Relaxed crystal structures

Ti4CoGa5 (P4/mmm), relaxed in r2SCAN:
{"group": "P4/mmm", "cell": {"a": 2.819, "c": 18.503}, "sites": [["Co", "1a", 0, 0, 0], ["Ga", "2h", 0.5, 0.5, 0.0776], ["Ti", "2g", 0, 0, 0.1807], ["Ga", "2h", 0.5, 0.5, 0.2874], ["Ti", "2g", 0, 0, 0.3937], ["Ga", "1d", 0.5, 0.5, 0.5]]}

Ti5CoGa4 (P4/mmm), relaxed in r2SCAN:
{"group": "P4/mmm", "cell": {"a": 2.819, "c": 18.913}, "sites": [["Co", "1a", 0, 0, 0], ["Ti", "2h", 0.5, 0.5, 0.0851], ["Ga", "2g", 0, 0, 0.1895], ["Ti", "2h", 0.5, 0.5, 0.2923], ["Ga", "2g", 0, 0, 0.3962], ["Ti", "1d", 0.5, 0.5, 0.5]]}

CoGa10 (P4/mmm), relaxed in r2SCAN:
{"group": "P4/mmm", "cell": {"a": 4.037, "c": 11.353}, "sites": [["Co", "1a", 0, 0, 0], ["Ga", "4i", 0, 0.5, 0.1191], ["Ga", "2g", 0, 0, 0.3143], ["Ga", "2h", 0.5, 0.5, 0.3024], ["Ga", "2e", 0, 0.5, 0.5]]}

Ga (I4/mmm), no spin, relaxed in r2SCAN:
{"group": "I4/mmm", "cell": {"a": 2.824, "c": 4.472}, "sites": [["Ga", "2a", 0, 0, 0]]}

V6CoGa4 (P4/mmm), relaxed in LDA:
{"group": "P4/mmm", "cell": {"a": 4.19, "c": 8.343}, "sites": [["Co", "1a", 0, 0, 0], ["Ga", "4i", 0, 0.5, 0.1548], ["V", "2g", 0, 0, 0.332], ["V", "2h", 0.5, 0.5, 0.3508], ["V", "2e", 0, 0.5, 0.5]]}

CoCu2Ga4 (P4/mmm), relaxed in LDA:
{"group": "P4/mmm", "cell": {"a": 2.831, "c": 11.402}, "sites": [["Co", "1a", 0, 0, 0], ["Ga", "2h", 0.5, 0.5, 0.1216], ["Cu", "2g", 0, 0, 0.2609], ["Ga", "2h", 0.5, 0.5, 0.393]]}

Nb2CoGa8 (P4/mmm), relaxed in LDA:
{"group": "P4/mmm", "cell": {"a": 4.012, "c": 10.11}, "sites": [["Nb", "2g", 0, 0, 0.3156], ["Co", "1a", 0, 0, 0], ["Ga", "2e", 0, 0.5, 0.5], ["Ga", "2h", 0.5, 0.5, 0.31], ["Ga", "4i", 0, 0.5, 0.1255]]}
